Relaxed structures: MgBiS2I

In MgBiS2I, every Mg atom was replaced by Zn or Cd. Each began in the structure of MgBiS2I, and the atoms and the lattice relaxed within its symmetry.

MgBiS2I (C2/m), relaxed in HSE06 (our DFT code):
{"group": "C2/m", "cell": {"a": 13.18, "b": 4.018, "c": 9.807, "beta": 93.05}, "sites": [["Bi", "4i", 0.2043, 0.5, 0.8131], ["I", "4i", 0.1372, 0.5, 0.4279], ["Mg", "2a", 0, 0, 0], ["Mg", "2c", 0, 0, 0.5], ["S", "4i", 0.0731, 0, 0.7605], ["S", "4i", 0.1372, 0.5, 0.0529]]}

ZnBiS2I (C2/m), unstable to distortion according to a learned potential, relaxed in PBEsol (our DFT code):
{"group": "C2/m", "cell": {"a": 12.814, "b": 3.982, "c": 9.344, "beta": 92.65}, "sites": [["Bi", "4i", 0.2115, 0.5, 0.8089], ["I", "4i", 0.1374, 0.5, 0.4365], ["S", "4i", 0.0684, 0, 0.7648], ["S", "4i", 0.1377, 0.5, 0.0615], ["Zn", "2a", 0, 0, 0], ["Zn", "2c", 0, 0, 0.5]]}

ZnBiS2I (C2/m), unstable to distortion according to a learned potential, relaxed in r2SCAN (our DFT code):
{"group": "C2/m", "cell": {"a": 13.077, "b": 4.01, "c": 9.625, "beta": 92.15}, "sites": [["Bi", "4i", 0.2069, 0.5, 0.816], ["I", "4i", 0.1349, 0.5, 0.439], ["S", "4i", 0.0682, 0, 0.7717], ["S", "4i", 0.139, 0.5, 0.0619], ["Zn", "2a", 0, 0, 0], ["Zn", "2c", 0, 0, 0.5]]}

CdBiS2I (C2/m), relaxed in HSE06 (our DFT code):
{"group": "C2/m", "cell": {"a": 13.475, "b": 4.102, "c": 9.965, "beta": 92.8}, "sites": [["Bi", "4i", 0.2096, 0.5, 0.8192], ["Cd", "2a", 0, 0, 0], ["Cd", "2c", 0, 0, 0.5], ["I", "4i", 0.1391, 0.5, 0.4253], ["S", "4i", 0.0815, 0, 0.7674], ["S", "4i", 0.1447, 0.5, 0.0556]]}

CdBiS2I (C2/m), relaxed in LDA (CP2K):
{"group": "C2/m", "cell": {"a": 13.192, "b": 4.077, "c": 9.592, "beta": 93.52}, "sites": [["Bi", "4i", 0.2146, 0.5, 0.8117], ["Cd", "2a", 0, 0, 0], ["Cd", "2c", 0, 0, 0.5], ["I", "4i", 0.1423, 0.5, 0.4237], ["S", "4i", 0.0798, 0, 0.7621], ["S", "4i", 0.1443, 0.5, 0.0581]]}

CdBiS2I (C2/m), held on the lattice of MgBiS2I, relaxed in HSE06 (our DFT code):
{"group": "C2/m", "cell": {"a": 13.179, "b": 4.019, "c": 9.808, "beta": 93.05}, "sites": [["Bi", "4i", 0.2129, 0.5, 0.8131], ["Cd", "2a", 0, 0, 0], ["Cd", "2c", 0, 0, 0.5], ["I", "4i", 0.1421, 0.5, 0.42], ["S", "4i", 0.0804, 0, 0.7616], ["S", "4i", 0.1441, 0.5, 0.0533]]}

CdBiS2I (C2/m), held on the lattice of MgBiS2I, relaxed in PBEsol (our DFT code):
{"group": "C2/m", "cell": {"a": 12.983, "b": 4.005, "c": 9.608, "beta": 93.17}, "sites": [["Bi", "4i", 0.2171, 0.5, 0.8087], ["Cd", "2a", 0, 0, 0], ["Cd", "2c", 0, 0, 0.5], ["I", "4i", 0.1442, 0.5, 0.42], ["S", "4i", 0.0791, 0, 0.7592], ["S", "4i", 0.1436, 0.5, 0.0554]]}

CdBiS2I (C2/m), held on the lattice of MgBiS2I, relaxed in r2SCAN (our DFT code):
{"group": "C2/m", "cell": {"a": 13.196, "b": 4.032, "c": 9.83, "beta": 92.97}, "sites": [["Bi", "4i", 0.2131, 0.5, 0.8131], ["Cd", "2a", 0, 0, 0], ["Cd", "2c", 0, 0, 0.5], ["I", "4i", 0.1418, 0.5, 0.4198], ["S", "4i", 0.0795, 0, 0.761], ["S", "4i", 0.1433, 0.5, 0.054]]}
